Relaxed structures: Fm-3m NaI(100) on Pm-3m SrTiO3(100)

4 cells of NaI(100) on 5 of SrTiO3(100), with [01-1] along [012]; the film is strained by −3.3% and −3.3% in the plane and +1.7% along its normal. The learned potential PET-MAD placed the film on the substrate, for up to three pairs of terminations. DFT then relaxed up to 6 Å on each side of the interface, with the rest of the substrate held and the rest of the film rigid, and the same atoms of each slab alone.

The interface (24 I, 24 Na, 75 O, 25 Sr and 25 Ti atoms), relaxed in r2SCAN+rVV10:
173
Lattice="3.902 7.804 0 -7.804 3.902 0 0 0 50.4" pbc="T T F"
O -1.954 1.948 6.838
O -5.856 5.85 6.838
O -1.954 5.85 6.838
O 1.948 5.85 6.838
O -1.954 9.752 6.838
Sr -7.8 3.904 7.046
Sr -3.898 3.904 7.046
Sr 0.004 3.904 7.046
Sr -3.898 7.806 7.046
Sr 0.004 7.806 7.046
Ti -1.95 1.952 8.738
Ti -5.852 5.854 8.738
Ti -1.95 5.854 8.738
Ti 1.952 5.854 8.738
Ti -1.95 9.756 8.738
O -0.001 1.949 8.784
O -5.854 3.9 8.783
O -1.952 3.9 8.783
O 1.95 3.9 8.783
O -3.903 5.851 8.784
O -0.001 5.851 8.784
O -1.952 7.802 8.783
O 1.95 7.802 8.783
O -3.903 9.753 8.784
O -0.001 9.753 8.784
O -1.952 1.949 10.749
O -5.854 5.851 10.749
O -1.952 5.851 10.749
O 1.95 5.851 10.749
O -1.952 9.753 10.749
Sr -7.802 3.903 10.791
Sr -3.9 3.903 10.791
Sr 0.002 3.903 10.791
Sr -3.9 7.805 10.791
Sr 0.002 7.805 10.791
O -3.902 1.951 12.684
Ti -1.951 1.951 12.684
O 0 1.951 12.684
O -5.853 3.902 12.684
O -1.951 3.902 12.684
O 1.951 3.902 12.684
Ti -5.853 5.853 12.684
O -3.902 5.853 12.684
Ti -1.951 5.853 12.684
O 0 5.853 12.684
Ti 1.951 5.853 12.684
O -1.951 7.804 12.684
O 1.951 7.804 12.684
O -3.902 9.755 12.684
Ti -1.951 9.755 12.684
Sr 0 0 14.635
O -1.951 1.951 14.635
Sr -3.902 3.902 14.635
Sr 0 3.902 14.635
O -5.853 5.853 14.635
O -1.951 5.853 14.635
O 1.951 5.853 14.635
Sr -3.902 7.804 14.635
Sr 0 7.804 14.635
O -1.951 9.755 14.635
O -3.902 1.951 16.586
Ti -1.951 1.951 16.586
O 0 1.951 16.586
O -5.853 3.902 16.586
O -1.951 3.902 16.586
O 1.951 3.902 16.586
Ti -5.853 5.853 16.586
O -3.902 5.853 16.586
Ti -1.951 5.853 16.586
O 0 5.853 16.586
Ti 1.951 5.853 16.586
O -1.951 7.804 16.586
O 1.951 7.804 16.586
O -3.902 9.755 16.586
Ti -1.951 9.755 16.586
Sr 0 0 18.537
O -1.951 1.951 18.537
Sr -3.902 3.902 18.537
Sr 0 3.902 18.537
O -5.853 5.853 18.537
O -1.951 5.853 18.537
O 1.951 5.853 18.537
Sr -3.902 7.804 18.537
Sr 0 7.804 18.537
O -1.951 9.755 18.537
Ti -1.978 1.984 20.445
O -5.837 3.89 20.442
O 0.014 5.837 20.445
O 0.015 1.938 20.462
O -1.943 3.895 20.458
O -3.88 5.843 20.508
Ti -5.885 5.875 20.471
Ti -1.973 5.874 20.474
Ti 1.919 5.884 20.474
O -5.838 7.781 20.503
O -1.939 7.802 20.507
O 1.966 7.786 20.476
O -3.898 9.741 20.499
O 0.005 9.737 20.474
Ti -1.973 9.785 20.473
O -1.926 1.947 22.361
O -5.847 5.749 22.445
O -1.841 5.828 22.444
Sr -3.939 3.939 22.511
Sr 0.002 3.947 22.517
O 1.898 5.822 22.459
Sr -3.928 7.836 22.506
Sr -0.052 7.823 22.511
Sr 3.883 7.805 22.486
O -1.951 9.833 22.461
O -3.853 1.929 24.23
O 0.009 1.914 24.244
Ti -2.006 2.012 24.176
O -1.908 3.856 24.249
O 1.98 7.799 24.225
O -3.87 5.847 24.298
Ti -5.965 5.914 24.307
Ti -2.031 5.872 24.309
Ti 1.899 5.97 24.334
O -5.779 7.748 24.339
O -1.955 7.735 24.336
Ti -1.972 9.821 24.339
O -3.847 9.67 24.374
O -5.827 3.857 24.602
O 0.074 5.826 24.595
Na -3.934 7.833 26.069
Na -5.875 3.932 27.214
Na -0.02 5.861 27.186
I -1.093 8.901 27.34
I 1.029 2.861 27.402
I -2.861 5.001 27.367
I 2.807 6.772 27.373
Na -1.982 1.986 27.777
I -5.883 3.926 30.586
I -0.032 5.883 30.583
Na 0.993 2.963 30.669
Na -2.967 4.957 30.665
Na 2.903 6.806 30.666
I -3.934 7.832 30.699
Na -1.06 8.796 30.66
I -1.987 1.978 30.756
Na -1.984 1.979 33.908
I 0.943 2.954 33.908
Na -5.886 3.93 33.908
I -2.959 4.905 33.908
Na -0.033 5.881 33.908
I 2.893 6.856 33.908
Na -3.935 7.832 33.908
I -1.008 8.807 33.908
I -1.984 1.979 37.152
Na 0.943 2.954 37.152
I -5.886 3.93 37.152
Na -2.959 4.905 37.152
I -0.033 5.881 37.152
Na 2.893 6.856 37.152
I -3.935 7.832 37.152
Na -1.008 8.807 37.152
I 0.944 2.957 40.346
I -2.958 4.908 40.346
I 2.895 6.859 40.346
I -1.006 8.81 40.346
Na -1.979 1.983 40.422
Na -5.881 3.934 40.422
Na -0.028 5.885 40.422
Na -3.93 7.836 40.422
Na 0.949 2.96 43.467
Na -2.954 4.911 43.467
Na 2.9 6.862 43.467
Na -1.002 8.813 43.467
I -1.979 1.984 43.684
I -5.88 3.935 43.684
I -0.028 5.886 43.684
I -3.93 7.837 43.684

The strained slab of Fm-3m NaI(100) alone (24 I and 24 Na atoms), relaxed in r2SCAN+rVV10:
48
Lattice="3.902 7.804 0 -7.804 3.902 0 0 0 30.24" pbc="T T F"
I 0.934 2.956 6.969
I -2.965 4.902 6.968
I 2.89 6.859 6.97
I -1.011 8.807 6.968
Na -1.988 1.978 7.174
Na -5.89 3.93 7.196
Na -0.038 5.883 7.196
Na -3.94 7.831 7.151
Na 0.938 2.955 10.212
Na -2.965 4.906 10.212
Na 2.89 6.855 10.214
Na -1.015 8.807 10.213
I -1.99 1.979 10.302
I -5.891 3.93 10.31
I -0.039 5.881 10.31
I -3.94 7.832 10.294
Na -1.991 1.977 13.497
I 0.935 2.953 13.497
Na -5.893 3.928 13.497
I -2.966 4.904 13.497
Na -0.04 5.879 13.497
I 2.886 6.855 13.497
Na -3.942 7.83 13.497
I -1.015 8.806 13.497
I -1.991 1.977 16.741
Na 0.935 2.953 16.741
I -5.893 3.928 16.741
Na -2.966 4.904 16.741
I -0.04 5.879 16.741
Na 2.886 6.855 16.741
I -3.942 7.83 16.741
Na -1.015 8.806 16.741
I 0.937 2.955 19.935
I -2.965 4.907 19.935
I 2.888 6.857 19.935
I -1.014 8.808 19.935
Na -1.986 1.981 20.01
Na -5.888 3.932 20.01
Na -0.035 5.883 20.01
Na -3.937 7.834 20.01
Na 0.942 2.958 23.056
Na -2.961 4.909 23.056
Na 2.892 6.86 23.056
Na -1.009 8.811 23.056
I -1.986 1.982 23.272
I -5.888 3.933 23.272
I -0.035 5.884 23.272
I -3.937 7.835 23.272

The interface (24 I, 24 Na, 75 O, 25 Sr and 25 Ti atoms), relaxed in r2SCAN+rVV10:
173
Lattice="3.902 7.804 0 -7.804 3.902 0 0 0 50.4" pbc="T T F"
O -3.856 1.979 6.639
O 0.046 1.979 6.639
O -5.815 3.936 6.633
O -1.913 3.936 6.633
O -3.856 5.881 6.639
O 0.046 5.881 6.639
O -5.815 7.838 6.633
O -1.913 7.838 6.633
O 1.989 7.838 6.633
O -3.856 9.783 6.639
Ti -2.012 1.905 6.727
Ti -5.914 5.807 6.727
Ti -2.012 5.807 6.727
Ti 1.89 5.807 6.727
Ti -2.012 9.709 6.727
Sr -3.937 3.886 8.467
Sr -0.035 3.886 8.467
Sr -3.937 7.788 8.467
Sr -0.035 7.788 8.467
Sr 3.867 7.788 8.467
O -1.932 1.957 8.567
O -5.834 5.859 8.567
O -1.932 5.859 8.567
O 1.97 5.859 8.567
O -1.932 9.761 8.567
Ti -1.994 1.948 10.535
O -3.88 1.952 10.518
O 0.022 1.952 10.518
O -5.825 3.902 10.518
O -1.923 3.902 10.518
Ti -5.896 5.85 10.535
Ti -1.994 5.85 10.535
Ti 1.908 5.85 10.535
O -3.88 5.854 10.518
O 0.022 5.854 10.518
O -5.825 7.804 10.518
O -1.923 7.804 10.518
O 1.979 7.804 10.518
O -3.88 9.755 10.518
Ti -1.994 9.752 10.535
Sr 0 0 12.457
O -1.951 1.951 12.457
Sr -3.902 3.902 12.457
Sr 0 3.902 12.457
O -5.853 5.853 12.457
O -1.951 5.853 12.457
O 1.951 5.853 12.457
Sr -3.902 7.804 12.457
Sr 0 7.804 12.457
O -1.951 9.755 12.457
O -3.902 1.951 14.408
Ti -1.951 1.951 14.408
O 0 1.951 14.408
O -5.853 3.902 14.408
O -1.951 3.902 14.408
O 1.951 3.902 14.408
Ti -5.853 5.853 14.408
O -3.902 5.853 14.408
Ti -1.951 5.853 14.408
O 0 5.853 14.408
Ti 1.951 5.853 14.408
O -1.951 7.804 14.408
O 1.951 7.804 14.408
O -3.902 9.755 14.408
Ti -1.951 9.755 14.408
Sr 0 0 16.359
O -1.951 1.951 16.359
Sr -3.902 3.902 16.359
Sr 0 3.902 16.359
O -5.853 5.853 16.359
O -1.951 5.853 16.359
O 1.951 5.853 16.359
Sr -3.902 7.804 16.359
Sr 0 7.804 16.359
O -1.951 9.755 16.359
O -3.902 1.951 18.31
Ti -1.951 1.951 18.31
O 0 1.951 18.31
O -5.853 3.902 18.31
O -1.951 3.902 18.31
O 1.951 3.902 18.31
Ti -5.853 5.853 18.31
O -3.902 5.853 18.31
Ti -1.951 5.853 18.31
O 0 5.853 18.31
Ti 1.951 5.853 18.31
O -1.951 7.804 18.31
O 1.951 7.804 18.31
O -3.902 9.755 18.31
Ti -1.951 9.755 18.31
O -1.939 1.948 20.245
Sr -3.897 3.895 20.21
Sr -0.006 3.91 20.21
O 1.948 5.842 20.246
O -1.962 5.856 20.246
Sr -3.895 7.81 20.21
Sr 0 7.804 20.208
Sr 3.894 7.799 20.21
O -1.948 9.767 20.245
O -5.853 5.853 20.286
O 0.007 1.954 22.25
O -1.951 3.902 22.163
O 0.01 5.854 22.202
O -5.85 7.796 22.25
O -1.951 7.794 22.2
O 1.95 7.814 22.201
O -3.902 9.755 22.163
O -0.01 9.755 22.199
Ti -1.954 1.961 22.252
O -5.856 3.91 22.252
Ti -1.951 5.845 22.253
Ti -5.854 5.854 22.255
O -3.91 5.85 22.251
Ti 1.959 5.856 22.253
Ti -1.961 9.754 22.252
Sr -0.001 7.805 23.932
Sr -3.901 3.873 23.965
Sr -0.005 3.932 23.964
Sr -3.874 7.809 23.965
Sr 3.872 7.803 23.964
O -1.999 2.005 24.14
O -1.905 5.799 24.141
O 2.007 5.899 24.141
O -2.003 9.708 24.14
O -5.856 5.855 24.275
Na -5.863 5.865 26.543
I -0.961 0.94 27.397
I -4.841 2.972 27.398
I 0.906 4.865 27.396
I -2.97 6.899 27.397
Na -1.966 3.92 27.653
Na -3.921 9.771 27.653
Na -0.015 7.822 27.794
Na -0.952 1.004 30.707
Na -4.905 2.987 30.708
Na 0.966 4.856 30.708
I -5.871 5.873 30.742
Na -2.986 6.839 30.709
I -1.969 3.922 30.773
I -0.018 7.824 30.817
I -3.92 9.774 30.773
I -0.995 0.996 33.999
I -4.897 2.947 33.999
Na -1.97 3.923 33.999
I 0.956 4.898 33.999
Na -5.872 5.874 33.999
I -2.946 6.849 33.999
Na -0.019 7.825 33.999
Na -3.921 9.776 33.999
Na -0.995 0.996 37.243
Na -4.897 2.947 37.243
I -1.97 3.923 37.243
Na 0.956 4.898 37.243
I -5.872 5.874 37.243
Na -2.946 6.849 37.243
I -0.019 7.825 37.243
I -3.921 9.776 37.243
I -0.993 0.999 40.437
I -4.895 2.95 40.437
I 0.958 4.901 40.437
I -2.944 6.852 40.437
Na -1.966 3.927 40.512
Na -5.868 5.878 40.512
Na -0.015 7.829 40.512
Na -3.917 9.78 40.512
Na -0.989 1.002 43.558
Na -4.891 2.953 43.558
Na 0.962 4.904 43.558
Na -2.94 6.855 43.558
I -1.965 3.928 43.774
I -5.867 5.879 43.774
I -0.014 7.83 43.774
I -3.916 9.781 43.774
